Relaxed crystal structures

YZrMn2C2 (P-4m2), relaxed in r2SCAN+rVV10:
{"group": "P-4m2", "cell": {"a": 3.764, "c": 6.472}, "sites": [["Y", "1a", 0, 0, 0], ["Zr", "1d", 0, 0, 0.5], ["Mn", "2f", 0.5, 0.5, 0.2775], ["C", "2g", 0, 0.5, 0.274]]}
